Relaxed structures: Pm-3m MgAu(111) on I-42m Ag2ZnSnS4(001)

5 cells of MgAu(111) on 3 of Ag2ZnSnS4(001), with [1-21] along [110]; the film is strained by +0.5% and −3.3% in the plane and +1.2% along its normal. The learned potential PET-MAD placed the film on the substrate, for up to three pairs of terminations. DFT then relaxed up to 6 Å on each side of the interface, with the rest of the substrate held and the rest of the film rigid, and the same atoms of each slab alone.

The interface (24 Ag, 35 Au, 35 Mg, 48 S, 12 Sn and 12 Zn atoms), relaxed in r2SCAN+rVV10:
166
Lattice="5.4507 5.4507 0 -10.9014 5.4507 0 0 0 50.4" pbc="T T F"
Ag -8.185 5.455 7.192
Ag -2.735 5.455 7.192
Ag 2.716 5.455 7.192
S 1.13 1.625 7.603
S -6.593 3.839 7.599
S -1.142 3.839 7.599
S -4.321 7.076 7.603
S 1.13 7.076 7.603
S -6.593 9.29 7.599
Sn -0.003 0.004 9.049
Zn -2.727 2.728 8.99
Zn 2.724 2.728 8.99
Sn -5.453 5.455 9.049
Sn -0.003 5.455 9.049
Zn -2.727 8.178 8.99
S -1.425 1.396 10.438
S -4.029 4.066 10.438
S 1.421 4.066 10.438
S -6.876 6.847 10.438
S -1.426 6.847 10.438
S -4.029 9.516 10.438
Ag -5.451 2.725 12.079
Ag 0 2.725 12.079
Ag -8.176 5.451 12.079
Ag -2.725 5.451 12.079
Ag 2.725 5.451 12.079
Ag -5.451 8.176 12.079
S 1.328 1.328 13.719
S -6.779 4.122 13.719
S -1.328 4.122 13.719
S 4.122 4.122 13.719
S -4.122 6.779 13.719
S 1.328 6.779 13.719
Zn 0 0 15.117
Sn -2.725 2.725 15.117
Sn 2.725 2.725 15.117
Zn -5.451 5.451 15.117
Zn 0 5.451 15.117
Sn -2.725 8.176 15.117
S -1.328 1.328 16.516
S -4.122 4.122 16.516
S 1.328 4.122 16.516
S -6.779 6.779 16.516
S -1.328 6.779 16.516
S -4.122 9.573 16.516
Ag -5.451 2.725 18.155
Ag 0 2.725 18.155
Ag -8.176 5.451 18.155
Ag -2.725 5.451 18.155
Ag 2.725 5.451 18.155
Ag -5.451 8.176 18.155
S 1.397 1.397 19.795
S -6.848 4.054 19.795
S -1.397 4.054 19.795
S 4.054 4.054 19.795
S -4.054 6.848 19.795
S 1.397 6.848 19.795
Sn 0 0 21.193
Zn -2.725 2.725 21.193
Zn 2.725 2.725 21.193
Sn -5.451 5.451 21.193
Sn 0 5.451 21.193
Zn -2.725 8.176 21.193
S -1.397 1.397 22.592
S -4.054 4.054 22.592
S 1.397 4.054 22.592
S -6.848 6.848 22.592
S -1.397 6.848 22.592
S -4.054 9.504 22.592
Ag -5.451 2.725 24.231
Ag 0 2.725 24.231
Ag -8.176 5.451 24.231
Ag -2.725 5.451 24.231
Ag 2.725 5.451 24.231
Ag -5.451 8.176 24.231
S -1.384 4.046 25.812
S -6.868 4.032 25.904
S -4.287 6.657 25.85
S -9.523 6.809 25.884
S 1.3 6.778 25.857
S -6.655 9.677 25.879
Sn 2.746 2.856 27.213
Zn -0.023 5.365 27.154
Sn -2.82 7.996 27.233
Sn -2.75 2.695 27.313
Zn -5.672 5.449 27.335
Zn -10.767 5.469 27.358
S 1.472 4.354 28.6
S -1.607 6.336 28.568
S -1.173 1.407 28.729
S -4.235 4.17 28.68
S -6.812 7.001 28.742
S -3.898 9.571 28.762
Ag -0.271 7.996 29.783
Ag 0.361 2.892 30.378
Ag -6.064 9.329 30.367
Mg -7.858 7.314 31.058
Mg -3.366 8.738 31.127
Mg -1.544 1.041 31.177
Mg -4.441 4.492 31.208
Mg -0.407 5.529 31.165
Au 2.257 4.526 31.979
Au -9.816 5.785 32.068
Au -2.027 3.596 32.193
Au -5.289 6.936 32.166
Au -1.008 8.015 32.359
Mg 1.537 7.18 32.971
Mg 0.45 2.844 33.117
Mg -7.17 5.096 33.055
Mg -2.832 6.148 33.133
Mg -6.16 9.422 33.102
Au -3.563 8.698 33.995
Au -1.409 1.071 34.075
Au -4.657 4.272 34.069
Au -0.317 5.438 34.067
Au -7.917 7.548 34.057
Mg 2.211 4.659 34.945
Mg -2.142 3.592 35.02
Mg -9.796 5.754 34.976
Mg -5.394 6.864 35.006
Mg -1.088 7.956 35.089
Au 1.476 7.184 35.848
Au 0.385 2.865 35.93
Au -7.279 5.07 35.919
Au -6.174 9.41 35.93
Au -2.918 6.099 35.969
Mg -1.463 1.028 36.914
Mg -4.733 4.299 36.914
Mg -0.372 5.389 36.914
Mg -8.003 7.569 36.914
Mg -3.643 8.659 36.914
Au -2.189 3.572 37.865
Au 2.171 4.662 37.865
Au -9.82 5.752 37.865
Au -5.46 6.842 37.865
Au -1.099 7.933 37.865
Mg 0.326 2.819 38.825
Mg -7.305 4.999 38.825
Mg -2.945 6.09 38.825
Mg 1.416 7.18 38.825
Mg -6.215 9.36 38.825
Au -1.513 0.982 39.764
Au -4.783 4.253 39.764
Au -0.423 5.343 39.764
Au -8.054 7.523 39.764
Au -3.693 8.613 39.764
Mg -2.26 3.507 40.647
Mg 2.1 4.597 40.647
Mg -9.891 5.687 40.647
Mg -5.53 6.777 40.647
Mg -1.17 7.867 40.647
Au 0.254 2.75 41.719
Au -7.377 4.93 41.719
Au -3.016 6.02 41.719
Au 1.344 7.11 41.719
Au -6.287 9.291 41.719
Mg -1.567 0.928 42.662
Mg -4.838 4.199 42.662
Mg -0.477 5.289 42.662
Mg -8.108 7.469 42.662
Mg -3.748 8.559 42.662
Au -2.314 3.449 43.285
Au 2.047 4.539 43.285
Au -9.945 5.629 43.285
Au -5.584 6.719 43.285
Au -1.224 7.809 43.285

The strained slab of Pm-3m MgAu(111) alone (35 Au and 35 Mg atoms), relaxed in r2SCAN+rVV10:
70
Lattice="5.4507 5.4507 0 -10.9014 5.4507 0 0 0 25.6" pbc="T T F"
Mg -1.372 1.052 6.805
Mg -4.643 4.323 6.805
Mg -0.282 5.413 6.805
Mg -7.913 7.593 6.805
Mg -3.552 8.683 6.805
Au -2.115 3.568 7.641
Au 2.246 4.658 7.641
Au -9.746 5.748 7.641
Au -5.385 6.838 7.641
Au -1.025 7.929 7.641
Mg 0.41 2.836 8.558
Mg -7.221 5.017 8.558
Mg -2.86 6.107 8.558
Mg 1.501 7.197 8.558
Mg -6.13 9.377 8.558
Au -1.427 1.004 9.608
Au -4.697 4.275 9.608
Au -0.337 5.365 9.608
Au -7.967 7.545 9.608
Au -3.607 8.635 9.608
Mg -2.174 3.541 10.51
Mg 2.187 4.631 10.51
Mg -9.805 5.721 10.51
Mg -5.444 6.811 10.51
Mg -1.084 7.902 10.51
Au 0.352 2.812 11.43
Au -7.279 4.992 11.43
Au -2.918 6.082 11.43
Au 1.442 7.173 11.43
Au -6.189 9.353 11.43
Mg -1.479 0.973 12.432
Mg -4.75 4.243 12.432
Mg -0.389 5.333 12.432
Mg -8.02 7.514 12.432
Mg -3.659 8.604 12.432
Au -2.206 3.516 13.383
Au 2.155 4.607 13.383
Au -9.837 5.697 13.383
Au -5.476 6.787 13.383
Au -1.116 7.877 13.383
Mg 0.309 2.764 14.344
Mg -7.322 4.944 14.344
Mg -2.962 6.034 14.344
Mg 1.399 7.124 14.344
Mg -6.232 9.304 14.344
Au -1.53 0.927 15.283
Au -4.8 4.197 15.283
Au -0.439 5.287 15.283
Au -8.07 7.468 15.283
Au -3.71 8.558 15.283
Mg -2.277 3.451 16.165
Mg 2.084 4.541 16.165
Mg -9.908 5.631 16.165
Mg -5.547 6.722 16.165
Mg -1.187 7.812 16.165
Au 0.237 2.694 17.238
Au -7.394 4.875 17.238
Au -3.033 5.965 17.238
Au 1.328 7.055 17.238
Au -6.303 9.235 17.238
Mg -1.584 0.873 18.181
Mg -4.855 4.143 18.181
Mg -0.494 5.233 18.181
Mg -8.125 7.414 18.181
Mg -3.764 8.504 18.181
Au -2.331 3.393 18.804
Au 2.03 4.483 18.804
Au -9.962 5.573 18.804
Au -5.601 6.663 18.804
Au -1.241 7.754 18.804

The interface (24 Ag, 35 Au, 35 Mg, 48 S, 12 Sn and 12 Zn atoms), relaxed in r2SCAN+rVV10:
166
Lattice="5.4507 5.4507 0 -10.9014 5.4507 0 0 0 50.4" pbc="T T F"
Ag -8.185 5.455 7.207
Ag -2.735 5.455 7.207
Ag 2.716 5.455 7.207
S 1.13 1.625 7.619
S -6.593 3.839 7.614
S -1.142 3.839 7.614
S -4.321 7.076 7.619
S 1.13 7.076 7.619
S -6.593 9.29 7.614
Zn -2.727 2.728 9.005
Zn 2.724 2.728 9.005
Zn -2.727 8.178 9.005
Sn -0.003 0.004 9.064
Sn -5.453 5.455 9.064
Sn -0.003 5.455 9.064
S -1.425 1.396 10.454
S -4.029 4.066 10.453
S 1.421 4.066 10.453
S -6.876 6.847 10.454
S -1.426 6.847 10.454
S -4.029 9.516 10.453
Ag -5.451 2.725 12.095
Ag 0 2.725 12.095
Ag -8.176 5.451 12.095
Ag -2.725 5.451 12.095
Ag 2.725 5.451 12.095
Ag -5.451 8.176 12.095
S 1.328 1.328 13.734
S -6.779 4.122 13.734
S -1.328 4.122 13.734
S 4.122 4.122 13.734
S -4.122 6.779 13.734
S 1.328 6.779 13.734
Zn 0 0 15.133
Sn -2.725 2.725 15.133
Sn 2.725 2.725 15.133
Zn -5.451 5.451 15.133
Zn 0 5.451 15.133
Sn -2.725 8.176 15.133
S -1.328 1.328 16.532
S -4.122 4.122 16.532
S 1.328 4.122 16.532
S -6.779 6.779 16.532
S -1.328 6.779 16.532
S -4.122 9.573 16.532
Ag -5.451 2.725 18.171
Ag 0 2.725 18.171
Ag -8.176 5.451 18.171
Ag -2.725 5.451 18.171
Ag 2.725 5.451 18.171
Ag -5.451 8.176 18.171
S 1.397 1.397 19.81
S -6.848 4.054 19.81
S -1.397 4.054 19.81
S 4.054 4.054 19.81
S -4.054 6.848 19.81
S 1.397 6.848 19.81
Sn 0 0 21.209
Zn -2.725 2.725 21.209
Zn 2.725 2.725 21.209
Sn -5.451 5.451 21.209
Sn 0 5.451 21.209
Zn -2.725 8.176 21.209
S -1.397 1.397 22.608
S -4.054 4.054 22.608
S 1.397 4.054 22.608
S -6.848 6.848 22.608
S -1.397 6.848 22.608
S -4.054 9.504 22.608
Ag -5.451 2.725 24.247
Ag 0 2.725 24.247
Ag -8.176 5.451 24.247
Ag -2.725 5.451 24.247
Ag 2.725 5.451 24.247
Ag -5.451 8.176 24.247
S -1.356 4.076 25.845
S 1.344 1.349 25.938
S -6.752 4.16 25.87
S 4.138 4.152 25.929
S 1.256 6.714 25.86
S -4.18 6.754 25.871
Sn -2.771 2.667 27.216
Sn -2.785 8.232 27.2
Zn -0.018 5.348 27.271
Zn -5.502 5.477 27.343
Zn 0.012 0.021 27.353
Sn -8.152 8.196 27.36
S -1.496 6.657 28.55
S -1.429 1.345 28.721
S -4.075 4.141 28.667
S -4.035 9.642 28.73
S 1.375 4.198 28.765
S -6.799 6.758 28.836
Ag -4.358 6.968 30.042
Ag -0.985 3.599 30.069
Ag 0.039 7.973 30.095
Au -2.866 1.615 31.162
Au 1.509 2.897 31.185
Au -6.23 5.01 31.238
Au -1.861 6.119 31.167
Au -5.037 9.537 31.152
Mg -6.868 7.612 31.519
Mg -3.657 4.219 31.619
Mg -0.329 1.099 31.875
Mg 0.675 5.398 31.878
Mg -2.594 8.663 31.908
Au 3.314 4.647 32.695
Au -8.678 5.856 32.73
Au -1.184 3.622 32.9
Au -4.408 6.807 32.869
Au -0.042 7.951 32.916
Mg -2.956 1.679 33.821
Mg 1.403 2.869 33.826
Mg -1.895 6.122 33.846
Mg -5.104 9.404 33.801
Mg -6.277 5.011 33.876
Au -3.716 4.239 34.61
Au -6.952 7.566 34.657
Au -0.409 0.997 34.764
Au 0.62 5.353 34.773
Au -2.635 8.609 34.798
Mg -1.21 3.518 35.702
Mg 3.188 4.608 35.662
Mg -8.797 5.725 35.669
Mg -4.464 6.769 35.697
Mg -0.081 7.893 35.715
Au -3.029 1.685 36.66
Au 1.331 2.776 36.66
Au -6.3 4.956 36.66
Au -1.939 6.046 36.66
Au -5.209 9.316 36.66
Mg -0.485 0.959 37.611
Mg -3.756 4.229 37.611
Mg 0.605 5.319 37.611
Mg -7.026 7.5 37.611
Mg -2.666 8.59 37.611
Au -1.235 3.48 38.567
Au 3.126 4.57 38.567
Au -8.866 5.66 38.567
Au -4.505 6.75 38.567
Au -0.144 7.84 38.567
Mg -3.069 1.645 39.512
Mg 1.291 2.735 39.512
Mg -6.34 4.915 39.512
Mg -1.979 6.006 39.512
Mg -5.25 9.276 39.512
Au -0.55 0.896 40.421
Au -3.821 4.167 40.421
Au 0.54 5.257 40.421
Au -7.091 7.437 40.421
Au -2.731 8.527 40.421
Mg -1.291 3.428 41.444
Mg 3.07 4.518 41.444
Mg -8.922 5.608 41.444
Mg -4.561 6.699 41.444
Mg -0.201 7.789 41.444
Au -3.118 1.6 42.353
Au 1.243 2.691 42.353
Au -6.388 4.871 42.353
Au -2.027 5.961 42.353
Au -5.298 9.231 42.353
Mg -0.593 0.859 43.251
Mg -3.864 4.129 43.251
Mg 0.497 5.219 43.251
Mg -7.134 7.399 43.251
Mg -2.774 8.49 43.251

The strained slab of Pm-3m MgAu(111) alone (35 Au and 35 Mg atoms), relaxed in r2SCAN+rVV10:
70
Lattice="5.4507 5.4507 0 -10.9014 5.4507 0 0 0 25.6" pbc="T T F"
Au -2.935 1.771 6.814
Au 1.426 2.864 6.814
Au -6.205 5.043 6.814
Au -1.847 6.133 6.816
Au -5.117 9.404 6.815
Mg -0.415 1.036 7.313
Mg -3.687 4.303 7.316
Mg 0.672 5.396 7.315
Mg -6.958 7.575 7.316
Mg -2.596 8.668 7.312
Au -1.143 3.594 8.307
Au 3.219 4.685 8.304
Au -8.774 5.774 8.309
Au -4.412 6.865 8.303
Au -0.054 7.954 8.31
Mg -2.997 1.736 9.418
Mg 1.365 2.828 9.418
Mg -6.266 5.008 9.418
Mg -1.908 6.096 9.419
Mg -5.178 9.366 9.419
Au -0.461 0.978 10.278
Au -3.733 4.247 10.281
Au 0.628 5.339 10.28
Au -7.003 7.518 10.282
Au -2.641 8.609 10.278
Mg -1.21 3.513 11.237
Mg 3.151 4.605 11.237
Mg -8.842 5.694 11.238
Mg -4.48 6.785 11.236
Mg -0.121 7.874 11.238
Au -3.056 1.681 12.214
Au 1.305 2.771 12.214
Au -6.326 4.951 12.214
Au -1.966 6.041 12.214
Au -5.236 9.312 12.214
Mg -0.512 0.954 13.164
Mg -3.783 4.224 13.164
Mg 0.578 5.314 13.164
Mg -7.053 7.495 13.164
Mg -2.693 8.585 13.164
Au -1.262 3.475 14.12
Au 3.099 4.565 14.12
Au -8.892 5.655 14.12
Au -4.532 6.745 14.12
Au -0.171 7.835 14.12
Mg -3.096 1.64 15.066
Mg 1.264 2.73 15.066
Mg -6.367 4.911 15.066
Mg -2.006 6.001 15.066
Mg -5.277 9.271 15.066
Au -0.577 0.891 15.975
Au -3.848 4.162 15.975
Au 0.513 5.252 15.975
Au -7.118 7.432 15.975
Au -2.758 8.522 15.975
Mg -1.318 3.423 16.997
Mg 3.043 4.513 16.997
Mg -8.948 5.604 16.997
Mg -4.588 6.694 16.997
Mg -0.227 7.784 16.997
Au -3.145 1.596 17.906
Au 1.216 2.686 17.906
Au -6.415 4.866 17.906
Au -2.054 5.956 17.906
Au -5.325 9.226 17.906
Mg -0.62 0.854 18.804
Mg -3.89 4.124 18.804
Mg 0.47 5.215 18.804
Mg -7.161 7.395 18.804
Mg -2.8 8.485 18.804
